Relaxed structures from a DFT study of the etch step (*Si)(*SiH)2SiH + HF(g) + H2O(g) → (*SiH)2SiHF + *SiH + H2O(g) (HF breaking the Si-Si back bond, with H2O as the proton's relay) on Si(110), with one H on each top Si atom

They can include metastable forms, forms that only their symmetry keeps from distorting, and reference structures, such as a clean host or a free molecule. Many lattices were held, and may come from another functional. Learned potentials proposed many of the starting structures, and made any amorphous part.

A slab (1 F, 27 H, 1 O and 60 Si atoms), relaxed in r2SCAN+rVV10 with the first 24 atoms held:
89
Lattice="11.531 0 0 0 10.8715 0 0 0 27.5" pbc="T T F"
H 0 0.874 6
H 3.844 0.874 6
H 7.687 0.874 6
H 1.922 3.203 6
H 5.766 3.203 6
H 9.609 3.203 6
H 0 6.309 6
H 3.844 6.309 6
H 7.687 6.309 6
H 1.922 8.639 6
H 5.766 8.639 6
H 9.609 8.639 6
Si 0 0 7.214
Si 3.844 0 7.214
Si 7.687 0 7.214
Si 1.922 4.077 7.214
Si 5.766 4.077 7.214
Si 9.609 4.077 7.214
Si 0 5.436 7.214
Si 3.844 5.436 7.214
Si 7.687 5.436 7.214
Si 1.922 9.513 7.214
Si 5.766 9.513 7.214
Si 9.609 9.513 7.214
Si 0 1.36 9.125
Si 3.844 1.36 9.126
Si 7.688 1.36 9.125
Si 1.922 2.717 9.126
Si 5.766 2.718 9.124
Si 9.609 2.718 9.126
Si 0 6.796 9.125
Si 3.843 6.796 9.125
Si 7.688 6.796 9.127
Si 1.922 8.154 9.126
Si 5.766 8.152 9.124
Si 9.61 8.153 9.126
Si 0 0 11.043
Si 3.844 0 11.044
Si 7.688 0 11.041
Si 1.922 4.079 11.042
Si 5.766 4.078 11.041
Si 9.61 4.079 11.042
Si 0 5.436 11.043
Si 3.844 5.436 11.041
Si 7.687 5.436 11.045
Si 1.922 9.514 11.043
Si 5.766 9.514 11.039
Si 9.609 9.513 11.044
Si 0.001 1.362 12.958
Si 3.846 1.365 12.959
Si 7.686 1.365 12.953
Si 1.922 2.721 12.961
Si 5.766 2.725 12.961
Si 9.61 2.72 12.959
Si 0 6.794 12.961
Si 3.843 6.793 12.961
Si 7.69 6.789 12.97
Si 5.768 8.147 12.952
Si 1.922 8.152 12.958
Si 9.609 8.151 12.96
Si 5.768 9.534 14.845
Si 7.695 0.002 14.863
Si 1.922 4.088 14.87
Si 5.762 4.074 14.88
Si 9.609 4.082 14.871
Si 3.848 5.424 14.869
Si 7.682 5.415 14.877
Si 11.529 5.425 14.869
Si 1.924 9.523 14.864
Si 9.611 9.525 14.865
Si 0.003 10.867 14.866
Si 3.843 10.87 14.868
H 0.01 0.87 16.078
H 3.858 0.857 16.091
H 7.692 0.869 16.079
H 1.922 3.213 16.081
H 5.756 3.194 16.082
H 9.616 3.203 16.079
H 3.844 6.302 16.079
H 7.686 6.283 16.094
H 11.529 6.3 16.081
H 5.759 8.645 16.055
H 1.926 8.655 16.082
H 9.606 8.66 16.086
F 6.22 1.88 18.085
H 5.443 9.774 18.064
H 6.968 9.773 18.088
H 6.209 0.943 18.248
O 6.2 10.203 18.481

A slab (1 F, 27 H, 1 O and 60 Si atoms), relaxed in r2SCAN+rVV10 with the first 24 atoms held:
89
Lattice="11.531 0 0 0 10.8715 0 0 0 27.5" pbc="T T F"
H 0 0.874 6
H 3.844 0.874 6
H 7.687 0.874 6
H 1.922 3.203 6
H 5.766 3.203 6
H 9.609 3.203 6
H 0 6.309 6
H 3.844 6.309 6
H 7.687 6.309 6
H 1.922 8.639 6
H 5.766 8.639 6
H 9.609 8.639 6
Si 0 0 7.214
Si 3.844 0 7.214
Si 7.687 0 7.214
Si 1.922 4.077 7.214
Si 5.766 4.077 7.214
Si 9.609 4.077 7.214
Si 0 5.436 7.214
Si 3.844 5.436 7.214
Si 7.687 5.436 7.214
Si 1.922 9.513 7.214
Si 5.766 9.513 7.214
Si 9.609 9.513 7.214
Si 0.001 1.368 9.119
Si 3.852 1.363 9.121
Si 7.68 1.363 9.121
Si 1.928 2.717 9.124
Si 5.766 2.732 9.147
Si 9.604 2.716 9.124
Si 0 6.798 9.125
Si 3.847 6.79 9.13
Si 7.684 6.79 9.13
Si 5.766 8.148 9.118
Si 1.925 8.153 9.127
Si 9.606 8.153 9.127
Si 0.001 0.01 11.034
Si 3.85 0.018 11.047
Si 7.682 0.018 11.047
Si 1.932 4.08 11.039
Si 9.599 4.08 11.039
Si 0 5.421 11.03
Si 3.873 5.41 11.035
Si 7.659 5.41 11.035
Si 1.923 9.528 11.036
Si 5.766 9.529 11.016
Si 9.608 9.528 11.036
Si 5.766 4.013 11.13
Si 0 1.392 12.939
Si 3.944 1.439 12.925
Si 7.588 1.44 12.925
Si 1.958 2.706 12.947
Si 9.574 2.706 12.947
Si 3.849 6.794 12.93
Si 7.683 6.794 12.929
Si 1.913 8.135 12.929
Si 9.619 8.135 12.929
Si 5.766 8.153 12.916
Si 0 6.763 12.954
Si 5.766 2.924 13.243
Si 3.816 10.823 14.735
Si 7.715 10.823 14.735
Si 0 0.017 14.828
Si 1.888 9.507 14.829
Si 5.766 9.508 14.832
Si 9.643 9.507 14.829
Si 1.959 4.064 14.856
Si 9.574 4.064 14.856
Si 0.001 5.378 14.86
Si 3.698 5.647 14.969
Si 7.835 5.648 14.968
H 3.146 6.68 15.91
H 8.387 6.681 15.909
H 3.732 0.783 16.017
H 7.799 0.783 16.017
Si 5.767 5.233 15.985
H 0 0.851 16.07
H 1.974 3.205 16.083
H 9.558 3.205 16.082
H 0 6.249 16.077
H 1.904 8.705 16.088
H 5.766 8.652 16.062
H 9.627 8.706 16.088
H 4.949 1.007 16.644
H 6.583 1.007 16.644
F 5.767 3.794 16.838
H 5.766 2.359 17.008
O 5.766 1.354 17.141
H 5.767 6.145 17.172

A slab (1 F, 27 H, 1 O and 60 Si atoms), relaxed in r2SCAN+rVV10 with the first 24 atoms held:
89
Lattice="11.531 0 0 0 10.8715 0 0 0 27.5" pbc="T T F"
H 0 0.874 6
H 3.844 0.874 6
H 7.687 0.874 6
H 1.922 3.203 6
H 5.766 3.203 6
H 9.609 3.203 6
H 0 6.309 6
H 3.844 6.309 6
H 7.687 6.309 6
H 1.922 8.639 6
H 5.766 8.639 6
H 9.609 8.639 6
Si 0 0 7.214
Si 3.844 0 7.214
Si 7.687 0 7.214
Si 1.922 4.077 7.214
Si 5.766 4.077 7.214
Si 9.609 4.077 7.214
Si 0 5.436 7.214
Si 3.844 5.436 7.214
Si 7.687 5.436 7.214
Si 1.922 9.513 7.214
Si 5.766 9.513 7.214
Si 9.609 9.513 7.214
Si 0 1.36 9.128
Si 3.84 1.358 9.123
Si 7.691 1.358 9.123
Si 1.922 2.72 9.129
Si 5.765 2.708 9.105
Si 9.61 2.72 9.129
Si 0 6.793 9.127
Si 3.842 6.797 9.132
Si 7.689 6.797 9.132
Si 1.919 8.154 9.127
Si 5.765 8.152 9.126
Si 9.612 8.154 9.128
Si 1.926 4.084 11.046
Si 5.765 4.078 11
Si 9.606 4.085 11.046
Si 0 5.437 11.048
Si 1.916 9.507 11.048
Si 5.765 9.511 11.045
Si 9.615 9.508 11.049
Si 3.84 10.861 11.033
Si 7.691 10.861 11.032
Si 0 0.007 11.052
Si 3.849 5.439 11.054
Si 7.681 5.438 11.054
Si 7.696 1.343 12.947
Si 5.763 2.668 12.859
Si 3.834 1.339 12.95
Si 0 1.388 12.962
Si 1.939 2.727 12.963
Si 9.593 2.728 12.962
Si 0.001 6.786 12.973
Si 3.864 6.796 12.981
Si 7.666 6.797 12.98
Si 1.926 8.145 12.969
Si 9.606 8.143 12.968
Si 5.765 8.185 12.988
H 5.764 3.599 14.024
Si 0.001 0.01 14.853
Si 3.832 0.006 14.882
Si 7.698 0.003 14.872
Si 1.95 4.076 14.886
Si 9.581 4.078 14.885
Si 0.001 5.398 14.873
Si 1.914 9.534 14.864
Si 5.764 9.55 14.915
Si 9.618 9.534 14.861
Si 3.739 5.61 15.015
Si 7.792 5.612 15.014
H 7.759 0.917 16.05
Si 5.766 4.925 16.032
H 3.257 6.646 15.983
H 8.275 6.647 15.982
H 3.771 0.921 16.056
H 11.529 0.868 16.076
H 1.934 3.199 16.095
H 9.593 3.2 16.094
H 0 6.267 16.088
H 5.769 8.645 16.105
H 1.88 8.692 16.096
H 9.642 8.699 16.099
F 5.771 3.331 16.372
H 5.668 1.558 17.442
H 5.767 5.558 17.381
O 5.672 0.703 17.892
H 6.525 0.677 18.337

A slab (1 F, 27 H, 1 O and 60 Si atoms), relaxed in r2SCAN+rVV10 with the first 24 atoms held:
89
Lattice="11.531 0 0 0 10.8715 0 0 0 27.5" pbc="T T F"
H 0 0.874 6
H 3.844 0.874 6
H 7.687 0.874 6
H 1.922 3.203 6
H 5.766 3.203 6
H 9.609 3.203 6
H 0 6.309 6
H 3.844 6.309 6
H 7.687 6.309 6
H 1.922 8.639 6
H 5.766 8.639 6
H 9.609 8.639 6
Si 0 0 7.214
Si 3.844 0 7.214
Si 7.687 0 7.214
Si 1.922 4.077 7.214
Si 5.766 4.077 7.214
Si 9.609 4.077 7.214
Si 0 5.436 7.214
Si 3.844 5.436 7.214
Si 7.687 5.436 7.214
Si 1.922 9.513 7.214
Si 5.766 9.513 7.214
Si 9.609 9.513 7.214
Si -0.001 1.359 9.126
Si 3.844 1.36 9.126
Si 7.687 1.359 9.126
Si 1.921 2.716 9.125
Si 5.766 2.717 9.122
Si 9.609 2.717 9.127
Si 0 6.796 9.125
Si 3.844 6.797 9.124
Si 7.688 6.796 9.126
Si 1.921 8.154 9.126
Si 5.767 8.154 9.126
Si 9.609 8.154 9.126
Si 7.687 0 11.045
Si 1.921 4.08 11.038
Si 5.766 4.08 11.035
Si 9.607 4.078 11.043
Si 3.844 5.436 11.039
Si 7.687 5.438 11.044
Si 11.529 5.436 11.043
Si 1.922 9.512 11.045
Si 5.767 9.511 11.046
Si 9.607 9.512 11.044
Si 3.845 10.869 11.042
Si 11.53 10.869 11.042
Si 1.921 2.709 12.948
Si 3.851 1.365 12.955
Si 7.684 1.363 12.961
Si 11.526 1.359 12.957
Si 5.768 2.731 12.955
Si 9.607 2.721 12.961
Si 3.846 6.788 12.961
Si 7.686 6.787 12.971
Si 11.529 6.799 12.96
Si 5.766 8.15 12.966
Si 1.925 8.15 12.962
Si 9.605 8.153 12.963
Si 1.919 4.096 14.84
Si 5.773 4.082 14.876
Si 9.606 4.085 14.873
Si 3.85 5.425 14.877
Si 7.688 5.43 14.891
Si 11.525 5.429 14.867
Si 1.918 9.523 14.867
Si 5.766 9.517 14.876
Si 9.606 9.523 14.87
Si 3.844 10.859 14.858
Si 7.683 10.865 14.869
Si 11.528 10.864 14.865
H 5.779 3.147 16.038
H 0.001 0.866 16.079
H 3.836 0.863 16.076
H 7.682 0.864 16.085
H 1.897 3.21 16.055
H 9.623 3.209 16.084
H 0.016 6.291 16.088
H 3.814 6.305 16.081
H 7.693 6.308 16.095
H 5.758 8.649 16.092
H 1.923 8.658 16.086
H 9.609 8.654 16.086
H 3.159 3.385 17.486
F 5.627 5.188 17.91
H 4.277 2.498 18.035
H 4.95 4.528 18.04
O 3.842 3.348 18.17

A slab (1 F, 27 H, 1 O and 60 Si atoms), relaxed in r2SCAN+rVV10 with the first 24 atoms held:
89
Lattice="11.531 0 0 0 10.8715 0 0 0 27.5" pbc="T T F"
H 0 0.874 6
H 3.844 0.874 6
H 7.687 0.874 6
H 1.922 3.203 6
H 5.766 3.203 6
H 9.609 3.203 6
H 0 6.309 6
H 3.844 6.309 6
H 7.687 6.309 6
H 1.922 8.639 6
H 5.766 8.639 6
H 9.609 8.639 6
Si 0 0 7.214
Si 3.844 0 7.214
Si 7.687 0 7.214
Si 1.922 4.077 7.214
Si 5.766 4.077 7.214
Si 9.609 4.077 7.214
Si 0 5.436 7.214
Si 3.844 5.436 7.214
Si 7.687 5.436 7.214
Si 1.922 9.513 7.214
Si 5.766 9.513 7.214
Si 9.609 9.513 7.214
Si 0 1.36 9.125
Si 3.845 1.36 9.124
Si 7.687 1.359 9.125
Si 1.922 2.717 9.125
Si 5.767 2.718 9.124
Si 9.608 2.718 9.127
Si -0.001 6.796 9.124
Si 3.845 6.796 9.126
Si 7.687 6.796 9.126
Si 1.921 8.152 9.124
Si 5.766 8.154 9.128
Si 9.609 8.153 9.126
Si 7.687 -0.001 11.042
Si 1.923 4.082 11.039
Si 5.767 4.077 11.041
Si 9.606 4.079 11.043
Si 3.848 5.438 11.045
Si 7.684 5.44 11.047
Si 11.529 5.434 11.04
Si 1.922 9.512 11.04
Si 5.767 9.512 11.049
Si 9.609 9.512 11.042
Si -0.001 10.87 11.041
Si 3.845 10.868 11.036
Si 1.922 2.71 12.947
Si 3.844 1.356 12.95
Si 7.688 1.354 12.962
Si 11.528 1.359 12.957
Si 5.767 2.713 12.955
Si 9.606 2.717 12.958
Si 3.85 6.8 12.964
Si 7.682 6.801 12.966
Si 11.529 6.795 12.955
Si 1.92 8.147 12.953
Si 5.766 8.172 12.986
Si 9.608 8.154 12.961
Si 1.924 4.094 14.842
Si 7.693 0.008 14.885
Si 5.772 4.076 14.866
Si 9.608 4.082 14.869
Si 3.854 5.425 14.869
Si 7.688 5.426 14.871
Si 11.527 5.427 14.865
Si 1.916 9.516 14.856
Si 5.766 9.546 14.903
Si 9.603 9.523 14.867
Si 3.83 10.865 14.859
Si 11.528 10.858 14.862
H 0.006 0.859 16.077
H 3.771 0.883 16.054
H 7.73 0.894 16.082
H 1.91 3.21 16.06
H 5.776 3.196 16.073
H 9.614 3.213 16.085
H 0.011 6.293 16.083
H 3.841 6.285 16.091
H 7.684 6.292 16.089
H 1.917 8.646 16.072
H 5.756 8.668 16.11
H 9.613 8.65 16.08
H 3.358 2.89 17.326
F 5.734 0.994 17.849
H 5.056 1.655 17.952
O 3.872 2.764 18.137
H 3.23 2.486 18.799

A slab (1 F, 25 H and 60 Si atoms), relaxed in r2SCAN+rVV10 with the first 24 atoms held:
86
Lattice="11.531 0 0 0 10.8715 0 0 0 27.5" pbc="T T F"
H 0 0.874 6
H 3.844 0.874 6
H 7.687 0.874 6
H 1.922 3.203 6
H 5.766 3.203 6
H 9.609 3.203 6
H 0 6.309 6
H 3.844 6.309 6
H 7.687 6.309 6
H 1.922 8.639 6
H 5.766 8.639 6
H 9.609 8.639 6
Si 0 0 7.214
Si 3.844 0 7.214
Si 7.687 0 7.214
Si 1.922 4.077 7.214
Si 5.766 4.077 7.214
Si 9.609 4.077 7.214
Si 0 5.436 7.214
Si 3.844 5.436 7.214
Si 7.687 5.436 7.214
Si 1.922 9.513 7.214
Si 5.766 9.513 7.214
Si 9.609 9.513 7.214
Si 0 1.36 9.126
Si 3.84 1.359 9.124
Si 7.691 1.358 9.125
Si 1.921 2.72 9.127
Si 5.766 2.71 9.111
Si 9.61 2.719 9.127
Si 0 6.794 9.127
Si 3.842 6.797 9.13
Si 7.689 6.797 9.13
Si 1.92 8.154 9.128
Si 5.765 8.151 9.124
Si 9.612 8.154 9.127
Si 0 0.007 11.049
Si 1.923 4.081 11.044
Si 5.765 4.082 11.01
Si 9.608 4.081 11.044
Si 0 5.438 11.048
Si 3.844 5.436 11.05
Si 7.686 5.436 11.05
Si 1.916 9.51 11.048
Si 5.766 9.511 11.039
Si 9.616 9.509 11.047
Si 3.841 10.863 11.037
Si 7.691 10.863 11.036
Si 5.766 2.671 12.873
Si 3.834 1.345 12.957
Si 7.697 1.344 12.956
Si 0 1.382 12.962
Si 1.934 2.727 12.964
Si 9.598 2.727 12.963
Si 0 6.789 12.973
Si 3.855 6.791 12.973
Si 7.676 6.791 12.973
Si 1.925 8.148 12.967
Si 9.607 8.148 12.967
Si 5.765 8.16 12.961
H 5.767 3.581 14.064
Si 0 0.009 14.859
Si 1.947 4.082 14.881
Si 9.584 4.082 14.881
Si 0 5.401 14.872
Si 1.914 9.531 14.869
Si 5.765 9.516 14.875
Si 9.617 9.532 14.868
Si 3.845 10.86 14.874
Si 7.685 10.859 14.873
Si 3.744 5.597 14.999
Si 7.788 5.597 14.999
Si 5.766 4.872 15.996
H 3.296 6.629 15.987
H 8.236 6.629 15.987
H -0.001 0.872 16.079
H 3.849 0.873 16.078
H 7.68 0.873 16.077
H 1.937 3.201 16.088
H 9.594 3.201 16.088
H 0 6.272 16.086
H 5.765 8.631 16.08
H 1.889 8.684 16.097
H 9.643 8.685 16.097
H 5.765 3.418 16.307
F 5.766 5.615 17.432

A slab (1 F, 25 H and 60 Si atoms), relaxed in r2SCAN+rVV10 with the first 24 atoms held:
86
Lattice="11.531 0 0 0 10.8715 0 0 0 27.5" pbc="T T F"
H 0 0.874 6
H 3.844 0.874 6
H 7.687 0.874 6
H 1.922 3.203 6
H 5.766 3.203 6
H 9.609 3.203 6
H 0 6.309 6
H 3.844 6.309 6
H 7.687 6.309 6
H 1.922 8.639 6
H 5.766 8.639 6
H 9.609 8.639 6
Si 0 0 7.214
Si 3.844 0 7.214
Si 7.687 0 7.214
Si 1.922 4.077 7.214
Si 5.766 4.077 7.214
Si 9.609 4.077 7.214
Si 0 5.436 7.214
Si 3.844 5.436 7.214
Si 7.687 5.436 7.214
Si 1.922 9.513 7.214
Si 5.766 9.513 7.214
Si 9.609 9.513 7.214
Si 0 1.359 9.127
Si 3.839 1.357 9.125
Si 7.692 1.357 9.124
Si 1.921 2.719 9.128
Si 5.765 2.706 9.104
Si 9.61 2.719 9.128
Si 0 6.793 9.127
Si 3.841 6.797 9.131
Si 7.69 6.797 9.13
Si 1.918 8.154 9.128
Si 5.765 8.15 9.123
Si 9.613 8.155 9.128
Si 1.924 4.081 11.046
Si 5.765 4.076 10.996
Si 9.607 4.081 11.045
Si 0 5.437 11.049
Si 3.847 5.434 11.049
Si 7.684 5.434 11.049
Si 1.915 9.509 11.049
Si 5.766 9.511 11.037
Si 9.616 9.509 11.049
Si 3.84 10.862 11.037
Si 7.692 10.862 11.037
Si 0 0.009 11.053
Si 5.766 2.672 12.859
Si 3.838 1.343 12.956
Si 7.694 1.344 12.956
Si 0 1.388 12.965
Si 1.939 2.728 12.966
Si 9.593 2.728 12.966
Si -0.001 6.787 12.975
Si 3.858 6.788 12.974
Si 7.672 6.788 12.974
Si 1.925 8.145 12.968
Si 9.605 8.146 12.969
Si 5.765 8.161 12.959
H 5.765 3.61 14.018
Si 0 0.01 14.857
Si 1.953 4.081 14.887
Si 9.578 4.08 14.887
Si 0 5.398 14.874
Si 1.915 9.534 14.866
Si 5.765 9.519 14.873
Si 9.615 9.534 14.867
Si 3.845 10.864 14.877
Si 7.685 10.864 14.877
Si 3.742 5.613 15.014
Si 7.789 5.613 15.013
Si 5.766 4.921 16.034
H 3.255 6.655 15.973
H 8.276 6.654 15.972
H 0 0.869 16.081
H 3.846 0.876 16.081
H 7.683 0.876 16.08
H 1.939 3.201 16.094
H 9.591 3.2 16.094
H 0 6.27 16.088
H 5.766 8.628 16.075
H 1.884 8.69 16.097
H 9.646 8.692 16.098
F 5.767 3.337 16.356
H 5.766 5.571 17.376
